Relaxed structures from a DFT study of C on As's site at the As core of the 90° Shockley partial in GaAs (F-43m)

They can include metastable forms and reference structures, such as a clean host or a free molecule. Learned potentials proposed many of the starting structures, and made any amorphous part.

The defect in the dipole's cell (As287CGa288, charge -1), relaxed in r2SCAN:
576
Lattice="19.6274 -19.6999 0.0151 21.968 19.6999 -0.0305 0 0 16.0337" pbc="T T T"
As 20.427 -16.827 0.013
Ga 22.719 -15.997 0.011
As 15.673 -13.542 0.013
As 22.623 -13.54 0.008
Ga 17.995 -12.716 0.013
As 10.981 -10.251 0.022
As 17.968 -10.253 0.009
Ga 20.289 -9.435 0.006
As 20.327 -6.975 0.005
As 27.206 -6.992 0
Ga 22.646 -6.153 0.001
Ga 29.509 -6.201 0.039
Ga 8.594 -6.114 0.018
Ga 15.706 -6.137 0
As 29.642 -3.756 0.048
As 8.5 -3.657 0.018
As 22.775 -3.692 -0.002
Ga 3.797 -2.866 0.016
Ga 18.199 -2.865 0
As 18.54 -0.42 0
Ga 1.094 0.412 0.024
As 35.434 2.795 0.02
As 21.145 2.871 -0.005
Ga 23.477 3.706 -0.007
Ga 37.741 3.695 -0.005
Ga 16.641 3.76 -0.001
As 30.602 6.105 0.029
As 16.707 6.196 0.006
As 23.583 6.162 -0.003
Ga 19.002 6.996 -0.002
Ga 25.913 6.975 0.001
Ga 32.939 6.957 0.002
As 12.135 9.424 -0.012
As 19.018 9.441 0.004
As 25.946 9.437 -0.001
Ga 14.412 10.267 0.049
Ga 21.314 10.266 -0.006
Ga 28.271 10.261 0.01
As 21.271 12.72 -0.007
As 28.244 12.726 -0.005
Ga 16.658 13.477 -0.013
Ga 23.573 13.542 -0.01
As 23.459 15.998 -0.019
Ga 18.776 16.786 0.015
As 36.143 -3.792 0.068
As 3.439 -0.414 0.08
Ga 7.906 0.401 0.059
Ga 30.59 3.618 0.085
As 14.365 12.71 0.125
Ga 13.891 0.622 0.269
Ga 32.004 -3.178 0.509
As 32.42 -0.692 0.764
Ga 11.645 0.612 1.302
As 34.692 -0.708 1.768
Ga 12.179 -6.047 1.944
As 12.243 -3.565 1.852
As 28.808 -0.487 1.941
Ga 24.344 0.422 1.934
As 10.971 2.934 1.894
Ga 8.716 7.037 1.944
As 16.977 -16.822 2.015
Ga 19.28 -15.989 2.018
As 19.167 -13.535 2.014
As 26.057 -13.493 1.988
Ga 14.469 -12.745 2.018
Ga 21.474 -12.716 2.01
As 14.467 -10.261 2.01
As 21.439 -10.261 2.007
As 28.335 -10.227 1.987
Ga 9.817 -9.387 2.031
Ga 16.802 -9.432 2.015
Ga 23.742 -9.434 2.006
Ga 30.65 -9.446 1.999
As 16.843 -6.963 2.019
As 23.771 -6.982 2.004
As 30.681 -7.013 2.008
As 9.829 -6.894 2.017
Ga 19.182 -6.15 2.012
Ga 26.077 -6.177 1.998
As 5.017 -3.669 2.028
As 19.316 -3.689 2.016
As 26.175 -3.721 1.996
Ga 28.484 -2.955 2.005
Ga 21.657 -2.858 2.001
Ga 14.689 -2.805 1.979
As 21.984 -0.409 1.984
Ga 17.505 0.417 2.031
Ga 39.258 0.422 1.977
As 4.241 2.877 2
As 17.716 2.875 2.003
As 24.642 2.872 1.987
Ga 34.145 3.57 2.013
Ga 20.021 3.701 2.003
Ga 27.015 3.667 1.998
Ga 6.496 3.763 1.96
Ga 13.212 3.826 1.967
As 27.09 6.138 2
As 34.1 6.074 1.997
As 13.27 6.244 2
As 20.127 6.156 2.002
Ga 29.438 6.944 2.04
Ga 15.57 7.002 2.009
Ga 22.435 6.988 2.002
As 15.574 9.437 2.024
As 22.469 9.446 2.001
As 29.462 9.433 2.014
Ga 17.864 10.253 2.008
Ga 24.783 10.271 2.002
As 17.813 12.694 2.007
As 24.756 12.732 1.997
Ga 20.096 13.518 1.998
Ga 27.074 13.57 2.002
As 19.987 15.971 1.986
Ga 22.265 16.814 1.983
As 21.947 19.271 1.987
Ga 32.885 -5.903 2.117
Ga 34.759 -3.201 2.061
Ga 7.339 -2.79 2.065
As 15.214 -0.395 2.06
Ga 4.643 0.426 2.066
As 31.708 2.77 2.131
C 32.874 -3.88 2.175
As 7.027 -0.336 2.203
Ga 31.057 0.386 2.473
As 11.756 -0.357 3.633
Ga 31.886 -3.273 3.853
Ga 11.193 -2.747 3.913
As 38.055 -0.432 3.915
Ga 27.676 0.389 3.897
Ga 35.662 0.389 3.86
Ga 9.858 3.808 3.922
As 9.848 6.24 3.939
As 20.436 -16.825 4.019
Ga 22.729 -15.995 4.021
As 15.672 -13.548 4.016
As 22.619 -13.544 4.014
Ga 17.995 -12.721 4.016
Ga 24.911 -12.72 4.006
As 10.982 -10.261 4.028
As 17.971 -10.26 4.014
As 24.87 -10.275 4.005
Ga 27.167 -9.475 3.992
Ga 13.305 -9.386 4.006
Ga 20.291 -9.441 4.011
As 20.331 -6.982 4.01
As 27.163 -7.045 4
As 13.325 -6.896 3.984
Ga 29.47 -6.329 3.984
Ga 22.646 -6.154 4.006
Ga 15.684 -6.106 4.021
Ga 8.671 -5.999 4.028
As 29.555 -3.92 3.955
As 36.166 -3.78 3.997
As 22.775 -3.698 4.004
As 15.784 -3.639 4.03
As 8.697 -3.491 4.032
Ga 3.772 -2.878 4.02
Ga 25.094 -2.88 3.998
Ga 18.17 -2.845 4.017
As 3.437 -0.421 4.018
As 25.368 -0.426 3.974
Ga 1.117 0.418 3.996
Ga 14.056 0.401 4.047
Ga 20.882 0.421 4.022
As 28.155 2.821 4.022
As 35.406 2.841 3.995
As 14.285 2.875 3.955
As 21.158 2.873 4.003
As 7.574 3.001 3.989
Ga 16.579 3.693 4.001
Ga 23.491 3.702 3.995
Ga 37.741 3.69 3.979
As 16.677 6.149 4.01
As 23.597 6.164 4
Ga 32.94 6.944 4.01
Ga 12.137 7.031 3.999
Ga 18.978 6.966 4.005
Ga 25.928 6.987 4.002
As 19.006 9.416 4.006
As 12.128 9.457 4.006
As 25.968 9.458 4.002
Ga 14.416 10.264 4.008
Ga 21.302 10.251 4.006
Ga 28.3 10.302 4.011
As 14.378 12.7 4.015
As 21.263 12.706 4
As 28.304 12.787 4.001
Ga 16.665 13.481 4.029
Ga 23.563 13.531 3.997
As 23.442 15.986 3.988
Ga 18.784 16.811 3.951
As 18.53 -0.402 4.074
Ga 30.574 3.607 4.126
As 30.596 6.097 4.072
Ga 8.068 0.611 4.289
As 31.227 -0.76 4.697
Ga 10.308 0.603 5.326
As 28.926 -0.635 5.73
Ga 28.508 -3.034 5.945
As 34.793 -0.497 5.932
Ga 39.235 0.412 5.925
As 10.94 2.927 5.904
As 16.952 -16.829 6.017
Ga 19.265 -16 6.021
As 19.159 -13.542 6.022
As 26.044 -13.503 6.024
Ga 14.504 -12.706 6.02
Ga 21.469 -12.723 6.02
As 21.435 -10.266 6.017
As 28.311 -10.257 5.999
As 14.484 -10.236 6.007
Ga 30.611 -9.468 6.026
Ga 9.817 -9.391 6.032
Ga 16.816 -9.423 6.016
Ga 23.739 -9.442 6.008
As 16.857 -6.963 6.01
As 23.766 -6.991 6.01
As 30.611 -7.043 6.023
As 9.827 -6.899 6.03
Ga 26.074 -6.201 6.005
Ga 19.192 -6.15 6.013
Ga 12.176 -6.049 6.009
As 26.189 -3.757 5.989
As 4.991 -3.699 6.016
As 19.326 -3.694 6.009
As 12.23 -3.561 6.007
Ga 35.073 -2.973 6.015
Ga 21.666 -2.864 6.009
Ga 7.299 -2.81 6.015
As 21.999 -0.417 6.017
Ga 24.322 0.434 5.995
As 4.232 2.877 6.014
As 17.695 2.871 6.01
As 24.626 2.881 6.007
Ga 13.231 3.721 5.968
Ga 20.015 3.689 6.003
Ga 26.985 3.693 5.998
Ga 34.226 3.675 6.035
Ga 6.497 3.757 6.019
As 20.121 6.148 6.008
As 34.152 6.144 6.012
As 13.255 6.171 5.987
As 27.08 6.157 6.014
Ga 8.71 7.006 5.962
Ga 15.545 6.99 6.005
Ga 22.433 6.976 6.004
Ga 29.423 6.971 6.049
As 15.555 9.437 6.013
As 22.466 9.434 6.007
As 29.457 9.45 6.024
Ga 17.859 10.224 6.01
Ga 24.78 10.257 6.006
As 17.83 12.665 6.011
As 24.746 12.716 6
Ga 20.102 13.531 6
Ga 27.061 13.547 5.998
As 19.964 15.988 5.969
Ga 22.253 16.821 5.982
As 21.962 19.283 5.965
Ga 32.915 -6.272 6.077
As 32.847 -3.844 6.061
Ga 14.645 -2.777 6.057
As 6.746 -0.4 6.094
Ga 4.464 0.413 6.056
Ga 17.33 0.425 6.071
As 31.903 2.8 6.138
As 14.935 -0.327 6.197
Ga 32.544 0.402 6.395
As 10.197 -0.385 7.637
Ga 10.812 -2.772 7.914
As 25.533 -0.425 7.929
Ga 27.939 0.399 7.871
Ga 35.926 0.386 7.886
Ga 9.872 3.773 7.925
As 20.425 -16.827 8.028
Ga 22.717 -15.998 8.027
As 15.678 -13.533 8.028
As 22.621 -13.54 8.024
Ga 18 -12.71 8.029
Ga 24.905 -12.68 8.016
As 10.981 -10.253 8.039
As 17.971 -10.249 8.025
As 24.879 -10.237 8.016
Ga 13.315 -9.415 8.016
Ga 20.293 -9.432 8.022
Ga 27.185 -9.438 8.003
As 20.332 -6.973 8.022
As 27.208 -6.992 8.013
As 13.356 -6.941 7.991
Ga 22.653 -6.151 8.016
Ga 29.516 -6.21 8.025
Ga 8.593 -6.114 8.036
Ga 15.707 -6.137 8.018
As 29.573 -3.753 8.022
As 36.215 -3.799 8.014
As 8.498 -3.658 8.036
As 15.839 -3.68 8.013
As 22.795 -3.692 8.009
Ga 3.792 -2.867 8.03
Ga 18.201 -2.864 8.019
Ga 25.127 -2.87 7.989
As 18.54 -0.418 8.017
As 38.222 -0.44 7.97
Ga 1.094 0.412 8.039
Ga 20.864 0.422 7.999
As 28.195 2.846 7.977
As 35.441 2.823 8.022
As 7.628 2.88 7.999
As 21.145 2.872 8.012
As 14.358 3.006 8.005
Ga 23.477 3.706 8.009
Ga 37.75 3.707 8.006
Ga 16.638 3.766 8.011
As 30.605 6.097 8.045
As 9.84 6.206 7.961
As 16.702 6.203 8.012
As 23.583 6.162 8.015
Ga 12.137 6.986 7.99
Ga 19 6.994 8.013
Ga 25.913 6.974 8.019
Ga 32.94 6.955 8.017
As 12.131 9.415 8
As 19.017 9.438 8.018
As 25.945 9.436 8.017
Ga 14.425 10.216 8.037
Ga 21.312 10.267 8.009
Ga 28.271 10.26 8.029
As 21.271 12.722 8.006
As 28.243 12.726 8.013
Ga 16.681 13.461 8.011
Ga 23.573 13.544 8.005
As 23.451 15.999 7.99
Ga 18.833 16.793 7.996
As 3.437 -0.416 8.095
Ga 7.904 0.398 8.075
Ga 30.596 3.606 8.093
As 14.396 12.652 8.082
Ga 31.88 -3.02 8.171
Ga 13.89 0.622 8.285
As 32.428 -0.631 8.707
Ga 11.644 0.611 9.318
As 34.713 -0.621 9.757
As 12.242 -3.565 9.869
Ga 24.347 0.419 9.941
As 10.97 2.933 9.911
As 16.975 -16.819 10.032
Ga 19.28 -15.988 10.035
As 19.168 -13.534 10.03
As 26.044 -13.507 10.005
Ga 14.471 -12.746 10.035
Ga 21.474 -12.716 10.027
As 14.468 -10.261 10.027
As 21.441 -10.26 10.024
As 28.306 -10.258 10.004
Ga 30.617 -9.507 10.017
Ga 9.817 -9.391 10.048
Ga 16.804 -9.431 10.032
Ga 23.744 -9.433 10.023
As 30.606 -7.082 10.024
As 16.846 -6.962 10.036
As 23.776 -6.981 10.021
As 9.828 -6.897 10.035
Ga 26.085 -6.177 10.016
Ga 19.185 -6.149 10.028
Ga 12.179 -6.048 9.961
As 5.009 -3.669 10.045
As 19.326 -3.688 10.031
As 26.185 -3.72 10.011
Ga 35.093 -3.041 10.033
Ga 21.673 -2.859 10.014
Ga 28.492 -2.939 10.029
Ga 14.689 -2.804 9.995
As 28.801 -0.481 9.96
As 21.988 -0.41 9.997
Ga 17.503 0.421 10.046
Ga 39.262 0.426 9.994
As 4.234 2.871 10.017
As 17.713 2.882 10.019
As 24.644 2.869 10.001
Ga 34.154 3.567 10.029
Ga 20.02 3.701 10.019
Ga 27.019 3.66 10.011
Ga 6.489 3.752 9.977
Ga 13.211 3.825 9.984
As 27.092 6.133 10.016
As 34.102 6.071 10.014
As 13.268 6.242 10.017
As 20.125 6.156 10.019
Ga 8.703 7.012 9.961
Ga 15.571 6.993 10.025
Ga 22.433 6.989 10.018
As 15.574 9.427 10.04
As 22.466 9.447 10.018
As 29.464 9.427 10.032
Ga 17.865 10.241 10.025
Ga 24.781 10.272 10.018
As 17.826 12.686 10.026
As 24.753 12.734 10.014
Ga 20.108 13.523 10.015
Ga 27.072 13.57 10.019
As 19.989 15.976 10.005
Ga 22.269 16.812 10.001
As 21.949 19.271 10.006
Ga 32.889 -6.295 10.131
Ga 7.334 -2.791 10.082
As 15.214 -0.393 10.076
Ga 4.639 0.421 10.083
Ga 29.441 6.935 10.058
As 32.84 -3.866 10.24
As 7.024 -0.338 10.22
As 31.712 2.761 10.152
Ga 31.05 0.377 10.461
As 11.757 -0.357 11.65
Ga 11.192 -2.747 11.93
As 38.061 -0.436 11.934
Ga 27.658 0.395 11.918
Ga 35.673 0.402 11.909
Ga 9.857 3.803 11.94
As 20.434 -16.826 12.038
Ga 22.726 -15.997 12.039
As 15.673 -13.547 12.035
As 22.617 -13.546 12.032
Ga 17.997 -12.72 12.033
Ga 24.909 -12.723 12.025
As 10.982 -10.265 12.046
As 17.972 -10.26 12.031
As 24.866 -10.276 12.024
Ga 27.162 -9.479 12.015
Ga 13.305 -9.388 12.024
Ga 20.293 -9.44 12.029
As 20.334 -6.982 12.027
As 27.164 -7.046 12.022
As 13.326 -6.897 12.001
Ga 29.476 -6.34 12.036
Ga 22.65 -6.154 12.024
Ga 15.684 -6.107 12.037
Ga 8.671 -5.999 12.045
As 29.472 -3.926 12.023
As 22.784 -3.699 12.022
As 15.786 -3.639 12.045
As 8.695 -3.491 12.048
Ga 3.766 -2.879 12.041
Ga 25.108 -2.881 12.023
Ga 18.172 -2.845 12.03
As 3.434 -0.423 12.038
As 25.358 -0.426 11.988
Ga 1.115 0.417 12.017
Ga 20.883 0.421 12.035
As 28.155 2.821 12.041
As 35.409 2.849 12.021
As 14.285 2.876 11.973
As 21.158 2.873 12.017
As 7.572 2.998 12.006
Ga 16.578 3.696 12.02
Ga 23.491 3.701 12.009
Ga 37.746 3.692 12
As 9.845 6.234 11.958
As 16.674 6.153 12.034
As 23.596 6.163 12.015
Ga 32.942 6.937 12.03
Ga 12.135 7.022 12.019
Ga 18.977 6.965 12.023
Ga 25.928 6.985 12.016
As 12.127 9.447 12.027
As 19.004 9.416 12.027
As 25.968 9.457 12.017
Ga 21.301 10.253 12.024
Ga 28.299 10.301 12.026
As 21.262 12.708 12.021
As 28.303 12.786 12.016
Ga 16.68 13.48 12.038
Ga 23.562 13.532 12.016
As 23.434 15.986 12.014
Ga 18.83 16.81 12.006
As 36.216 -3.772 12.062
As 18.53 -0.4 12.088
Ga 14.056 0.401 12.064
As 30.599 6.086 12.092
Ga 14.435 10.205 12.056
As 14.413 12.63 12.098
Ga 30.579 3.592 12.156
Ga 31.682 -3.061 12.298
Ga 8.067 0.608 12.306
As 31.164 -0.648 12.786
Ga 10.307 0.602 13.344
As 28.864 -0.629 13.779
As 10.94 2.926 13.922
As 16.951 -16.831 14.039
Ga 19.264 -16.001 14.041
As 19.158 -13.544 14.041
As 26.044 -13.504 14.042
Ga 14.503 -12.709 14.039
Ga 21.468 -12.724 14.038
As 21.434 -10.267 14.036
As 28.31 -10.258 14.019
As 14.483 -10.238 14.025
Ga 30.611 -9.472 14.048
Ga 9.817 -9.392 14.048
Ga 16.815 -9.425 14.033
Ga 23.737 -9.443 14.028
As 16.856 -6.964 14.026
As 23.763 -6.992 14.03
As 9.828 -6.9 14.046
Ga 19.191 -6.151 14.029
Ga 26.071 -6.202 14.03
Ga 12.176 -6.049 14.025
As 26.171 -3.756 14.04
As 4.991 -3.699 14.034
As 19.325 -3.694 14.023
As 12.231 -3.561 14.022
Ga 28.488 -3.039 14.038
Ga 21.664 -2.864 14.023
Ga 7.299 -2.81 14.032
As 34.769 -0.508 13.957
As 21.995 -0.417 14.032
Ga 24.316 0.435 14.014
Ga 39.229 0.41 13.953
As 4.231 2.876 14.031
As 17.696 2.871 14.027
As 24.624 2.882 14.023
Ga 13.231 3.721 13.987
Ga 20.015 3.689 14.02
Ga 26.982 3.695 14.018
Ga 6.497 3.756 14.036
As 20.122 6.148 14.026
As 34.152 6.137 14.034
As 13.255 6.17 14.009
As 27.079 6.158 14.029
Ga 8.709 7.005 13.979
Ga 15.547 6.985 14.041
Ga 22.434 6.975 14.02
As 22.466 9.434 14.023
As 29.456 9.45 14.038
Ga 17.858 10.228 14.032
Ga 24.78 10.256 14.021
As 17.827 12.67 14.034
As 24.746 12.716 14.018
Ga 20.101 13.531 14.024
Ga 27.061 13.547 14.015
As 19.962 15.987 14.032
Ga 22.252 16.821 14.019
As 21.958 19.283 13.986
As 30.609 -7.048 14.065
Ga 32.911 -6.276 14.124
Ga 35.058 -2.983 14.067
Ga 14.646 -2.777 14.072
As 6.746 -0.4 14.113
Ga 4.464 0.413 14.074
Ga 17.331 0.425 14.087
Ga 34.226 3.666 14.069
Ga 29.423 6.971 14.064
As 15.557 9.431 14.074
As 14.936 -0.327 14.213
As 31.906 2.789 14.181
As 32.839 -3.854 14.276
Ga 32.543 0.389 14.515
As 10.198 -0.384 15.654
Ga 10.813 -2.772 15.93
Ga 35.899 0.341 15.936
Ga 27.916 0.412 15.917
Ga 9.873 3.778 15.943
Ga 24.906 -12.679 16.034
As 24.882 -10.236 16.034
Ga 13.314 -9.414 16.033
Ga 27.187 -9.435 16.024
As 13.356 -6.94 16.008
As 15.837 -3.68 16.028
Ga 25.099 -2.866 16.025
As 25.518 -0.422 15.953
As 38.207 -0.446 15.992
Ga 20.864 0.422 16.017
As 7.63 2.883 16.016
As 28.189 2.855 16
As 14.36 3.005 16.023
As 9.843 6.212 15.979
Ga 12.139 6.994 16.01
